Relaxed structures: P6/mmm BaAg5(10-10) on P4mm BaTiO3(210)

4 cells of BaAg5(10-10) on 3 of BaTiO3(210), with [0001] along [1-20]; the film is strained by +4.0% and −2.1% in the plane and −0.4% along its normal. The learned potential PET-MAD placed the film on the substrate, for up to three pairs of terminations. DFT then relaxed up to 6 Å on each side of the interface, with the rest of the substrate held and the rest of the film rigid, and the same atoms of each slab alone.

The interface (60 Ag, 45 Ba, 99 O and 33 Ti atoms), relaxed in r2SCAN+rVV10:
237
Lattice="0 8.891 0 -12.1137 0 0 0 0 48" pbc="T T F"
O -10.15 1.147 6.994
O -6.112 1.147 6.994
O -2.075 1.147 6.994
Ba -8.103 5.435 7.126
Ba -4.065 5.435 7.126
Ba -0.027 5.435 7.126
O -8.145 2.899 7.782
O -4.107 2.899 7.782
O -0.069 2.899 7.782
O -10.139 7.042 7.848
O -6.101 7.042 7.848
O -2.063 7.042 7.848
Ti -10.059 2.573 7.971
Ti -6.021 2.573 7.971
Ti -1.983 2.573 7.971
Ba -12.102 0.02 8.425
Ba -8.064 0.02 8.425
Ba -4.026 0.02 8.425
O -10.158 4.552 8.581
O -6.12 4.552 8.581
O -2.083 4.552 8.581
O -10.14 1.81 9.633
O -6.102 1.81 9.633
O -2.064 1.81 9.633
Ti -10.067 6.312 9.557
O -8.152 6.265 9.589
Ti -6.029 6.312 9.557
O -4.114 6.265 9.589
Ti -1.991 6.312 9.557
O -0.076 6.265 9.589
Ba -12.105 3.605 10.528
Ba -8.067 3.605 10.528
Ba -4.029 3.605 10.528
O -10.159 8.04 10.475
O -6.122 8.04 10.475
O -2.084 8.04 10.475
Ti -9.999 0.859 11.394
O -8.175 0.886 11.355
Ti -5.961 0.859 11.394
O -4.137 0.886 11.355
Ti -1.923 0.859 11.394
O -0.099 0.886 11.355
O -10.143 5.321 11.395
O -6.105 5.321 11.395
O -2.067 5.321 11.395
O -10.139 2.667 12.264
O -6.101 2.667 12.264
O -2.063 2.667 12.264
Ba -12.101 7.113 12.264
Ba -8.063 7.113 12.264
Ba -4.025 7.113 12.264
O -10.139 0 13.153
O -6.101 0 13.153
O -2.063 0 13.153
Ti -10.026 4.446 13.153
O -8.161 4.446 13.153
Ti -5.989 4.446 13.153
O -4.123 4.446 13.153
Ti -1.951 4.446 13.153
O -0.085 4.446 13.153
Ba -12.101 1.778 14.043
Ba -8.063 1.778 14.043
Ba -4.025 1.778 14.043
O -10.139 6.224 14.043
O -6.101 6.224 14.043
O -2.063 6.224 14.043
O -10.139 3.556 14.932
O -6.101 3.556 14.932
O -2.063 3.556 14.932
Ti -10.026 8.002 14.932
O -8.161 8.002 14.932
Ti -5.989 8.002 14.932
O -4.123 8.002 14.932
Ti -1.951 8.002 14.932
O -0.085 8.002 14.932
O -10.139 0.889 15.821
O -6.101 0.889 15.821
O -2.063 0.889 15.821
Ba -12.101 5.335 15.821
Ba -8.063 5.335 15.821
Ba -4.025 5.335 15.821
Ti -10.026 2.667 16.71
O -8.161 2.667 16.71
Ti -5.989 2.667 16.71
O -4.123 2.667 16.71
Ti -1.951 2.667 16.71
O -0.085 2.667 16.71
O -10.139 7.113 16.71
O -6.101 7.113 16.71
O -2.063 7.113 16.71
Ba -12.101 0 17.599
Ba -8.063 0 17.599
Ba -4.025 0 17.599
O -10.139 4.446 17.599
O -6.101 4.446 17.599
O -2.063 4.446 17.599
O -10.139 1.778 18.488
O -6.101 1.778 18.488
O -2.063 1.778 18.488
Ti -10.026 6.224 18.488
O -8.161 6.224 18.488
Ti -5.989 6.224 18.488
O -4.123 6.224 18.488
Ti -1.951 6.224 18.488
O -0.085 6.224 18.488
Ba -12.101 3.556 19.377
Ba -8.063 3.556 19.377
Ba -4.025 3.556 19.377
O -10.139 8.002 19.377
O -6.101 8.002 19.377
O -2.063 8.002 19.377
Ti -10.026 0.889 20.266
O -8.161 0.889 20.266
Ti -5.989 0.889 20.266
O -4.123 0.889 20.266
Ti -1.951 0.889 20.266
O -0.085 0.889 20.266
O -10.139 5.335 20.266
O -6.101 5.335 20.266
O -2.063 5.335 20.266
Ba -8.071 7.159 21.15
O -10.134 2.704 21.213
O -6.078 2.7 21.191
O -2.04 2.711 21.217
Ba -4.02 7.149 21.164
Ba -0.004 7.169 21.169
Ti -10.122 4.5 21.945
O -10.15 0.065 22.022
O -6.099 0.065 22.029
O -2.057 0.062 22.027
Ti -6.041 4.483 21.98
Ti -1.996 4.489 21.992
O -4.078 4.447 22.127
O -8.145 4.455 22.076
O -0.025 4.476 22.078
Ba -8.075 1.727 22.812
Ba -4.062 1.688 22.807
Ba -12.105 1.709 22.903
O -6.086 6.238 22.924
O -10.129 6.211 22.958
O -2.054 6.235 22.97
O -8.158 8.039 23.781
O -4.124 8.005 23.833
O -0.052 7.973 23.835
O -6.176 3.64 23.939
Ti -10.043 7.939 23.943
Ti -5.993 7.954 23.912
O -1.888 3.656 23.971
Ti -1.937 7.892 23.984
O -10.191 3.583 24.087
Ba -8.088 5.416 24.556
Ba -4.121 5.485 24.734
O -2.003 0.838 24.812
O -10.033 0.867 24.844
O -6.218 0.876 24.801
Ba -12.046 5.438 24.783
Ti -2.363 2.536 25.314
Ti -6.049 2.541 25.405
Ti -9.785 2.509 25.472
O -4.158 2.786 25.458
O -6.244 7.082 25.517
O -2.01 7.02 25.618
O -9.968 7.078 25.557
O -8.009 2.783 25.903
Ba -7.988 8.711 26.71
O -1.585 2.835 26.868
Ba -1.723 0.146 27.46
Ag -11.019 2.76 27.847
Ag -10.906 6.976 27.868
Ag -5.077 7.001 27.884
Ag -5.213 2.709 28.013
Ba -1.99 5.017 27.987
Ba -8.029 4.433 28.124
Ag -10.829 0.431 29.391
Ag -4.98 0.402 29.438
Ag -11.115 4.881 29.605
Ag -4.956 4.894 29.625
Ag -0.423 2.585 30.346
Ag -9.463 7.047 30.334
Ag -6.525 7.101 30.332
Ag -0.355 7.19 30.338
Ag -3.44 2.638 30.354
Ag -3.474 7.135 30.356
Ag -6.402 2.607 30.525
Ag -9.591 2.667 30.469
Ag -8.032 0.432 31.028
Ag -1.958 0.423 31.141
Ag -1.902 4.891 31.22
Ag -7.962 4.866 31.294
Ba -11.014 0.429 32.874
Ba -4.957 0.429 32.874
Ag -7.986 2.65 32.874
Ag -1.929 2.65 32.874
Ba -11.014 4.874 32.874
Ba -4.957 4.874 32.874
Ag -7.986 7.095 32.874
Ag -1.929 7.095 32.874
Ag -7.985 0.427 34.547
Ag -1.928 0.427 34.547
Ag -7.985 4.872 34.547
Ag -1.928 4.872 34.547
Ag -9.5 2.651 35.386
Ag -6.473 2.652 35.388
Ag -3.443 2.651 35.386
Ag -0.416 2.652 35.388
Ag -9.5 7.096 35.386
Ag -6.473 7.097 35.388
Ag -3.443 7.096 35.386
Ag -0.416 7.097 35.388
Ag -11.013 0.427 36.225
Ag -4.957 0.427 36.225
Ag -11.013 4.873 36.225
Ag -4.957 4.873 36.225
Ba -7.986 0.429 37.866
Ba -1.929 0.429 37.866
Ag -11.013 2.65 37.892
Ag -4.956 2.65 37.892
Ba -7.986 4.874 37.866
Ba -1.929 4.874 37.866
Ag -11.013 7.096 37.892
Ag -4.956 7.096 37.892
Ag -11.014 0.429 39.698
Ag -4.957 0.429 39.698
Ag -11.014 4.874 39.698
Ag -4.957 4.874 39.698
Ag -9.444 2.653 40.279
Ag -6.526 2.652 40.281
Ag -3.387 2.653 40.279
Ag -0.469 2.652 40.281
Ag -9.444 7.098 40.279
Ag -6.526 7.097 40.281
Ag -3.387 7.098 40.279
Ag -0.469 7.097 40.281
Ag -7.987 0.429 41.054
Ag -1.93 0.429 41.054
Ag -7.987 4.875 41.054
Ag -1.93 4.875 41.054

The strained slab of P6/mmm BaAg5(10-10) alone (60 Ag and 12 Ba atoms), relaxed in r2SCAN+rVV10:
72
Lattice="0 8.891 0 -12.1137 0 0 0 0 26.88" pbc="T T F"
Ba -7.95 0.464 6.83
Ba -1.894 0.466 6.831
Ba -7.959 4.913 6.831
Ba -1.896 4.907 6.833
Ag -11.003 2.687 6.937
Ag -4.942 2.686 6.936
Ag -10.994 7.137 6.931
Ag -4.944 7.132 6.932
Ag -10.983 0.462 8.593
Ag -4.92 0.463 8.59
Ag -10.993 4.913 8.593
Ag -4.939 4.908 8.588
Ag -9.449 2.689 9.349
Ag -3.39 2.694 9.349
Ag -3.392 7.126 9.346
Ag -6.475 2.68 9.356
Ag -0.42 2.678 9.358
Ag -9.449 7.129 9.354
Ag -6.477 7.136 9.354
Ag -0.423 7.135 9.351
Ag -7.968 0.464 10.19
Ag -1.921 0.46 10.19
Ag -7.961 4.907 10.187
Ag -1.901 4.907 10.193
Ba -10.994 0.463 11.87
Ba -4.937 0.463 11.87
Ag -7.966 2.684 11.87
Ag -1.909 2.684 11.87
Ba -10.994 4.909 11.87
Ba -4.937 4.909 11.87
Ag -7.966 7.13 11.87
Ag -1.909 7.13 11.87
Ag -7.965 0.461 13.543
Ag -1.908 0.461 13.543
Ag -7.965 4.907 13.543
Ag -1.908 4.907 13.543
Ag -9.48 2.685 14.381
Ag -6.452 2.686 14.383
Ag -3.423 2.685 14.381
Ag -0.395 2.686 14.383
Ag -9.48 7.13 14.381
Ag -6.452 7.132 14.383
Ag -3.423 7.13 14.381
Ag -0.395 7.132 14.383
Ag -10.993 0.461 15.221
Ag -4.936 0.461 15.221
Ag -10.993 4.907 15.221
Ag -4.936 4.907 15.221
Ba -7.965 0.463 16.861
Ba -1.908 0.463 16.861
Ag -10.993 2.685 16.887
Ag -4.936 2.685 16.887
Ba -7.965 4.909 16.861
Ba -1.908 4.909 16.861
Ag -10.993 7.13 16.887
Ag -4.936 7.13 16.887
Ag -10.994 0.463 18.694
Ag -4.937 0.463 18.694
Ag -10.994 4.909 18.694
Ag -4.937 4.909 18.694
Ag -9.424 2.687 19.275
Ag -6.506 2.686 19.277
Ag -3.367 2.687 19.275
Ag -0.449 2.686 19.277
Ag -9.424 7.132 19.275
Ag -6.506 7.132 19.277
Ag -3.367 7.132 19.275
Ag -0.449 7.132 19.277
Ag -7.966 0.464 20.05
Ag -1.909 0.464 20.05
Ag -7.966 4.909 20.05
Ag -1.909 4.909 20.05

The interface (60 Ag, 45 Ba, 99 O and 33 Ti atoms), relaxed in r2SCAN+rVV10:
237
Lattice="0 8.891 0 -12.1137 0 0 0 0 48" pbc="T T F"
O -8.236 2.6 6.774
O -4.198 2.6 6.774
O -0.16 2.6 6.774
Ti -10.056 2.871 7.206
Ti -6.018 2.871 7.206
Ti -1.98 2.871 7.206
O -10.118 7.292 7.217
O -6.081 7.292 7.217
O -2.043 7.292 7.217
Ba -8.084 8.812 7.855
Ba -4.046 8.812 7.855
Ba -0.008 8.812 7.855
O -10.139 4.438 7.952
O -6.101 4.438 7.952
O -2.063 4.438 7.952
O -10.162 1.781 8.607
O -6.124 1.781 8.607
O -2.086 1.781 8.607
Ti -10.031 6.333 8.662
Ti -5.993 6.333 8.662
Ti -1.955 6.333 8.662
O -8.168 6.262 8.888
O -4.13 6.262 8.888
O -0.092 6.262 8.888
Ba -12.109 3.646 9.795
Ba -8.071 3.646 9.795
Ba -4.033 3.646 9.795
O -10.164 8.058 9.765
O -6.126 8.058 9.765
O -2.088 8.058 9.765
O -8.183 0.906 10.558
O -4.145 0.906 10.558
O -0.107 0.906 10.558
Ti -10.019 0.82 10.696
Ti -5.981 0.82 10.696
Ti -1.944 0.82 10.696
O -10.146 5.273 10.709
O -6.108 5.273 10.709
O -2.07 5.273 10.709
O -10.153 2.625 11.481
O -6.115 2.625 11.481
O -2.077 2.625 11.481
Ba -12.102 7.054 11.476
Ba -8.065 7.054 11.476
Ba -4.027 7.054 11.476
O -10.139 0 12.409
O -6.101 0 12.409
O -2.063 0 12.409
Ti -10.026 4.446 12.409
O -8.161 4.446 12.409
Ti -5.989 4.446 12.409
O -4.123 4.446 12.409
Ti -1.951 4.446 12.409
O -0.085 4.446 12.409
Ba -12.101 1.778 13.298
Ba -8.063 1.778 13.298
Ba -4.025 1.778 13.298
O -10.139 6.224 13.298
O -6.101 6.224 13.298
O -2.063 6.224 13.298
O -10.139 3.556 14.187
O -6.101 3.556 14.187
O -2.063 3.556 14.187
Ti -10.026 8.002 14.187
O -8.161 8.002 14.187
Ti -5.989 8.002 14.187
O -4.123 8.002 14.187
Ti -1.951 8.002 14.187
O -0.085 8.002 14.187
O -10.139 0.889 15.076
O -6.101 0.889 15.076
O -2.063 0.889 15.076
Ba -12.101 5.335 15.076
Ba -8.063 5.335 15.076
Ba -4.025 5.335 15.076
Ti -10.026 2.667 15.965
O -8.161 2.667 15.965
Ti -5.989 2.667 15.965
O -4.123 2.667 15.965
Ti -1.951 2.667 15.965
O -0.085 2.667 15.965
O -10.139 7.113 15.965
O -6.101 7.113 15.965
O -2.063 7.113 15.965
Ba -12.101 0 16.854
Ba -8.063 0 16.854
Ba -4.025 0 16.854
O -10.139 4.446 16.854
O -6.101 4.446 16.854
O -2.063 4.446 16.854
O -10.139 1.778 17.743
O -6.101 1.778 17.743
O -2.063 1.778 17.743
Ti -10.026 6.224 17.743
O -8.161 6.224 17.743
Ti -5.989 6.224 17.743
O -4.123 6.224 17.743
Ti -1.951 6.224 17.743
O -0.085 6.224 17.743
Ba -12.101 3.556 18.633
Ba -8.063 3.556 18.633
Ba -4.025 3.556 18.633
O -10.139 8.002 18.633
O -6.101 8.002 18.633
O -2.063 8.002 18.633
Ti -10.026 0.889 19.522
O -8.161 0.889 19.522
Ti -5.989 0.889 19.522
O -4.123 0.889 19.522
Ti -1.951 0.889 19.522
O -0.085 0.889 19.522
O -10.139 5.335 19.522
O -6.101 5.335 19.522
O -2.063 5.335 19.522
O -10.134 2.695 20.441
O -2.064 2.693 20.44
Ba -12.105 7.133 20.391
Ba -8.068 7.133 20.406
Ba -4.034 7.131 20.405
O -6.1 2.69 20.451
Ti -10.036 4.473 21.245
Ti -6.002 4.466 21.238
Ti -1.959 4.481 21.243
O -10.133 0.038 21.272
O -6.104 0.024 21.339
O -2.087 0.031 21.265
O -0.083 4.461 21.344
O -8.154 4.456 21.353
O -4.13 4.459 21.351
Ba -4.025 1.743 22.15
Ba -8.087 1.745 22.163
Ba 0 1.767 22.167
O -10.135 6.21 22.174
O -2.089 6.206 22.171
O -6.12 6.213 22.25
O -0.07 7.989 23.005
Ti -10.07 7.923 23.073
Ti -6.039 7.897 23.105
Ti -1.977 7.933 23.072
O -8.133 7.977 23.08
O -4.144 7.966 23.082
O -10.148 3.584 23.157
O -6.097 3.602 23.152
O -2.047 3.586 23.154
O -2.092 0.832 24.009
O -10.147 0.851 24.033
Ba -12.109 5.315 24.088
Ba -8.129 5.318 24.116
Ba -3.975 5.331 24.114
O -6.119 0.862 24.179
Ti -6.005 2.706 24.706
O -10.17 7.148 24.741
O -2.037 7.144 24.74
Ti -10.025 2.71 24.772
Ti -2.041 2.716 24.765
O -8.148 2.536 24.89
O -4.097 2.525 24.869
O -6.105 7.119 24.937
O -0.112 2.426 24.965
Ba -0.027 8.827 25.49
Ba -8.188 8.789 25.584
Ba -3.986 8.786 25.58
O -10.312 4.061 25.953
O -1.983 4.075 25.96
O -6.122 3.971 26.082
Ba -6.105 6.162 27.482
Ba -0.06 3.144 27.613
Ag -9.238 4.934 28.014
Ag -2.999 4.929 28.016
Ag -9.75 0.653 28.212
Ag -2.467 0.657 28.212
Ba -6.182 2.513 28.197
Ba -0.069 7.098 28.433
Ag -8.922 7.202 29.543
Ag -3.314 7.202 29.544
Ag -9.259 2.77 29.833
Ag -3.033 2.764 29.822
Ag -4.597 0.532 30.527
Ag -7.642 4.914 30.525
Ag -4.615 4.921 30.523
Ag -7.671 0.538 30.553
Ag -1.633 5.041 30.607
Ag -10.623 5.056 30.61
Ag -10.646 0.466 30.761
Ag -1.615 0.477 30.768
Ag -6.13 7.186 31.202
Ag -0.065 2.787 31.307
Ag -6.121 2.75 31.466
Ag -0.077 7.189 31.571
Ag -6.128 0.548 33.102
Ag -0.071 0.548 33.102
Ba -9.156 2.773 33.102
Ba -3.099 2.773 33.102
Ag -6.128 4.994 33.102
Ag -0.071 4.994 33.102
Ba -9.156 7.218 33.102
Ba -3.099 7.218 33.102
Ag -6.127 2.771 34.775
Ag -0.07 2.771 34.775
Ag -6.127 7.216 34.775
Ag -0.07 7.216 34.775
Ag -7.642 0.549 35.613
Ag -1.585 0.549 35.613
Ag -10.671 0.55 35.615
Ag -4.615 0.55 35.615
Ag -10.671 4.996 35.615
Ag -7.642 4.994 35.613
Ag -4.615 4.996 35.615
Ag -1.585 4.994 35.613
Ag -9.155 2.771 36.452
Ag -3.099 2.771 36.452
Ag -9.155 7.216 36.452
Ag -3.099 7.216 36.452
Ag -9.155 0.549 38.119
Ag -3.098 0.549 38.119
Ba -6.128 2.773 38.093
Ba -0.071 2.773 38.093
Ag -9.155 4.994 38.119
Ag -3.098 4.994 38.119
Ba -6.128 7.218 38.093
Ba -0.071 7.218 38.093
Ag -9.156 2.773 39.926
Ag -3.099 2.773 39.926
Ag -9.156 7.218 39.926
Ag -3.099 7.218 39.926
Ag -10.725 0.55 40.508
Ag -7.586 0.551 40.507
Ag -4.668 0.55 40.508
Ag -1.529 0.551 40.507
Ag -10.725 4.996 40.508
Ag -7.586 4.997 40.507
Ag -4.668 4.996 40.508
Ag -1.529 4.997 40.507
Ag -6.129 2.773 41.282
Ag -0.072 2.773 41.282
Ag -6.129 7.218 41.282
Ag -0.072 7.218 41.282

The interface (60 Ag, 45 Ba, 99 O and 33 Ti atoms), relaxed in r2SCAN+rVV10:
237
Lattice="0 8.891 0 -12.1137 0 0 0 0 48" pbc="T T F"
O -10.15 1.147 7.134
O -6.112 1.147 7.134
O -2.075 1.147 7.134
Ba -8.103 5.435 7.267
Ba -4.065 5.435 7.267
Ba -0.027 5.435 7.267
O -8.145 2.899 7.923
O -4.107 2.899 7.923
O -0.069 2.899 7.923
O -10.139 7.042 7.989
O -6.101 7.042 7.989
O -2.063 7.042 7.989
Ti -10.059 2.573 8.111
Ti -6.021 2.573 8.111
Ti -1.983 2.573 8.111
Ba -12.102 0.02 8.566
Ba -8.064 0.02 8.566
Ba -4.026 0.02 8.566
O -10.158 4.552 8.722
O -6.12 4.552 8.722
O -2.083 4.552 8.722
Ti -10.067 6.312 9.698
O -8.152 6.265 9.73
Ti -6.029 6.312 9.698
O -4.114 6.265 9.73
Ti -1.991 6.312 9.698
O -0.076 6.265 9.73
O -10.14 1.81 9.773
O -6.102 1.81 9.773
O -2.064 1.81 9.773
O -10.159 8.04 10.616
O -6.122 8.04 10.616
O -2.084 8.04 10.616
Ba -12.105 3.605 10.669
Ba -8.067 3.605 10.669
Ba -4.029 3.605 10.669
Ti -9.999 0.859 11.534
O -8.175 0.886 11.496
Ti -5.961 0.859 11.534
O -4.137 0.886 11.496
Ti -1.923 0.859 11.534
O -0.099 0.886 11.496
O -10.143 5.321 11.535
O -6.105 5.321 11.535
O -2.067 5.321 11.535
O -10.139 2.667 12.405
O -6.101 2.667 12.405
O -2.063 2.667 12.405
Ba -12.101 7.113 12.405
Ba -8.063 7.113 12.405
Ba -4.025 7.113 12.405
O -10.139 0 13.294
O -6.101 0 13.294
O -2.063 0 13.294
Ti -10.026 4.446 13.294
O -8.161 4.446 13.294
Ti -5.989 4.446 13.294
O -4.123 4.446 13.294
Ti -1.951 4.446 13.294
O -0.085 4.446 13.294
Ba -12.101 1.778 14.183
Ba -8.063 1.778 14.183
Ba -4.025 1.778 14.183
O -10.139 6.224 14.183
O -6.101 6.224 14.183
O -2.063 6.224 14.183
O -10.139 3.556 15.072
O -6.101 3.556 15.072
O -2.063 3.556 15.072
Ti -10.026 8.002 15.072
O -8.161 8.002 15.072
Ti -5.989 8.002 15.072
O -4.123 8.002 15.072
Ti -1.951 8.002 15.072
O -0.085 8.002 15.072
O -10.139 0.889 15.962
O -6.101 0.889 15.962
O -2.063 0.889 15.962
Ba -12.101 5.335 15.962
Ba -8.063 5.335 15.962
Ba -4.025 5.335 15.962
Ti -10.026 2.667 16.851
O -8.161 2.667 16.851
Ti -5.989 2.667 16.851
O -4.123 2.667 16.851
Ti -1.951 2.667 16.851
O -0.085 2.667 16.851
O -10.139 7.113 16.851
O -6.101 7.113 16.851
O -2.063 7.113 16.851
Ba -12.101 0 17.74
Ba -8.063 0 17.74
Ba -4.025 0 17.74
O -10.139 4.446 17.74
O -6.101 4.446 17.74
O -2.063 4.446 17.74
O -10.139 1.778 18.629
O -6.101 1.778 18.629
O -2.063 1.778 18.629
Ti -10.026 6.224 18.629
O -8.161 6.224 18.629
Ti -5.989 6.224 18.629
O -4.123 6.224 18.629
Ti -1.951 6.224 18.629
O -0.085 6.224 18.629
Ba -12.101 3.556 19.518
Ba -8.063 3.556 19.518
Ba -4.025 3.556 19.518
O -10.139 8.002 19.518
O -6.101 8.002 19.518
O -2.063 8.002 19.518
Ti -10.026 0.889 20.407
O -8.161 0.889 20.407
Ti -5.989 0.889 20.407
O -4.123 0.889 20.407
Ti -1.951 0.889 20.407
O -0.085 0.889 20.407
O -10.139 5.335 20.407
O -6.101 5.335 20.407
O -2.063 5.335 20.407
O -6.119 2.697 21.331
O -2.066 2.706 21.301
Ba -4 7.149 21.317
Ba -8.065 7.16 21.328
Ba -0.013 7.181 21.343
O -10.146 2.704 21.365
O -6.117 0.043 22.114
O -10.144 0.059 22.123
O -2.059 0.066 22.114
Ti -10.044 4.539 22.091
Ti -5.979 4.497 22.143
O -4.154 4.437 22.232
Ti -1.927 4.498 22.158
O -8.206 4.422 22.281
O -0.062 4.419 22.252
Ba -8.083 1.702 22.99
Ba -4.026 1.695 22.959
O -2.066 6.168 23.049
Ba -12.089 1.712 23.082
O -10.164 6.154 23.085
O -6.121 6.189 23.056
O -8.183 7.958 23.908
O -4.118 7.976 23.893
O -0.066 7.968 23.924
O -2.09 3.558 24.023
Ti -5.976 7.921 24.049
O -6.114 3.589 24.119
Ti -10.037 7.915 24.131
Ti -1.928 7.968 24.18
O -10.196 3.528 24.528
O -6.055 0.891 24.775
O -10.139 0.847 24.937
O -1.991 0.897 24.879
Ba -4.029 5.478 24.94
Ba -8.085 5.435 25.012
Ba -0.055 5.383 24.959
Ti -6.035 2.465 25.533
Ti -2.312 2.547 25.534
O -6.08 7.048 25.603
O -2.034 6.997 25.628
O -10.155 7.004 25.655
Ti -9.722 2.36 25.778
O -4.152 2.791 25.849
O -7.937 2.64 25.923
O -1.11 3.274 26.603
Ag -11.229 8.33 27.33
Ag -5.454 8.302 27.427
Ag -11.206 3.837 27.729
Ag -5.227 3.894 27.866
Ag -0.663 1.551 28.422
Ag -6.799 1.655 28.444
Ag -9.892 6.13 28.404
Ag -3.933 1.513 28.473
Ag -6.746 6.066 28.503
Ag -0.651 6.105 28.481
Ag -3.872 6.172 28.532
Ag -9.916 1.561 28.557
Ag -2.35 3.846 29.016
Ag -8.398 3.866 28.997
Ag -8.296 8.292 29.046
Ag -2.257 8.305 29.025
Ag -2.249 1.648 30.81
Ag -2.249 6.076 30.847
Ba -11.368 8.265 30.799
Ba -5.304 8.361 30.832
Ag -8.323 1.64 30.88
Ba -11.344 3.872 30.885
Ba -5.326 3.889 30.934
Ag -8.341 6.082 30.852
Ag -8.327 3.856 32.542
Ag -2.27 3.856 32.542
Ag -8.327 8.301 32.542
Ag -2.27 8.301 32.542
Ag -9.842 1.634 33.38
Ag -6.814 1.635 33.383
Ag -3.785 1.634 33.38
Ag -0.758 1.635 33.383
Ag -9.842 6.079 33.38
Ag -6.814 6.08 33.383
Ag -3.785 6.079 33.38
Ag -0.758 6.08 33.383
Ag -11.355 3.856 34.22
Ag -5.298 3.856 34.22
Ag -11.355 8.301 34.22
Ag -5.298 8.301 34.22
Ag -11.356 1.633 35.893
Ag -5.299 1.633 35.893
Ba -8.328 3.857 35.893
Ba -2.271 3.857 35.893
Ag -11.356 6.078 35.893
Ag -5.299 6.078 35.893
Ba -8.328 8.303 35.893
Ba -2.271 8.303 35.893
Ag -11.359 3.856 37.571
Ag -5.302 3.856 37.571
Ag -11.359 8.301 37.571
Ag -5.302 8.301 37.571
Ag -9.866 1.634 38.404
Ag -6.79 1.634 38.404
Ag -3.809 1.634 38.404
Ag -0.734 1.634 38.404
Ag -9.866 6.079 38.404
Ag -6.79 6.079 38.404
Ag -3.809 6.079 38.404
Ag -0.734 6.079 38.404
Ag -8.325 3.855 39.179
Ag -2.268 3.855 39.179
Ag -8.325 8.3 39.179
Ag -2.268 8.3 39.179
Ag -8.334 1.635 40.825
Ag -2.277 1.635 40.825
Ag -8.334 6.08 40.825
Ag -2.277 6.08 40.825
Ba -11.351 3.859 40.924
Ba -5.294 3.859 40.924
Ba -11.351 8.305 40.924
Ba -5.294 8.305 40.924

The strained slab of P6/mmm BaAg5(10-10) alone (60 Ag and 12 Ba atoms), relaxed in r2SCAN+rVV10:
72
Lattice="0 8.891 0 -12.1137 0 0 0 0 26.88" pbc="T T F"
Ag -11.355 3.868 6.816
Ag -5.298 3.868 6.816
Ag -11.355 8.314 6.816
Ag -5.298 8.314 6.816
Ag -9.903 1.645 7.59
Ag -6.75 1.645 7.59
Ag -3.846 1.645 7.59
Ag -0.693 1.645 7.59
Ag -9.903 6.091 7.59
Ag -6.75 6.091 7.59
Ag -3.846 6.091 7.59
Ag -0.693 6.091 7.59
Ag -8.326 3.868 8.147
Ag -2.269 3.868 8.147
Ag -8.326 8.313 8.147
Ag -2.269 8.313 8.147
Ag -8.326 1.645 9.977
Ag -2.269 1.645 9.977
Ba -11.354 3.868 9.99
Ba -5.298 3.868 9.99
Ag -8.326 6.09 9.977
Ag -2.269 6.09 9.977
Ba -11.354 8.314 9.99
Ba -5.298 8.314 9.99
Ag -8.325 3.867 11.664
Ag -2.268 3.867 11.664
Ag -8.325 8.312 11.664
Ag -2.268 8.312 11.664
Ag -9.841 1.645 12.502
Ag -6.813 1.646 12.505
Ag -3.784 1.645 12.502
Ag -0.756 1.646 12.505
Ag -9.841 6.09 12.502
Ag -6.813 6.092 12.505
Ag -3.784 6.09 12.502
Ag -0.756 6.092 12.505
Ag -11.354 3.867 13.342
Ag -5.297 3.867 13.342
Ag -11.354 8.312 13.342
Ag -5.297 8.312 13.342
Ag -11.355 1.644 15.015
Ag -5.298 1.644 15.015
Ba -8.326 3.869 15.015
Ba -2.269 3.869 15.015
Ag -11.355 6.09 15.015
Ag -5.298 6.09 15.015
Ba -8.326 8.314 15.015
Ba -2.269 8.314 15.015
Ag -11.358 3.867 16.693
Ag -5.301 3.867 16.693
Ag -11.358 8.313 16.693
Ag -5.301 8.313 16.693
Ag -9.864 1.645 17.526
Ag -6.789 1.645 17.526
Ag -3.808 1.645 17.526
Ag -0.732 1.645 17.526
Ag -9.864 6.091 17.526
Ag -6.789 6.091 17.526
Ag -3.808 6.091 17.526
Ag -0.732 6.091 17.526
Ag -8.323 3.866 18.3
Ag -2.266 3.866 18.3
Ag -8.323 8.312 18.3
Ag -2.266 8.312 18.3
Ag -8.332 1.646 19.947
Ag -2.275 1.646 19.947
Ag -8.332 6.091 19.947
Ag -2.275 6.091 19.947
Ba -11.35 3.87 20.046
Ba -5.293 3.87 20.046
Ba -11.35 8.316 20.046
Ba -5.293 8.316 20.046
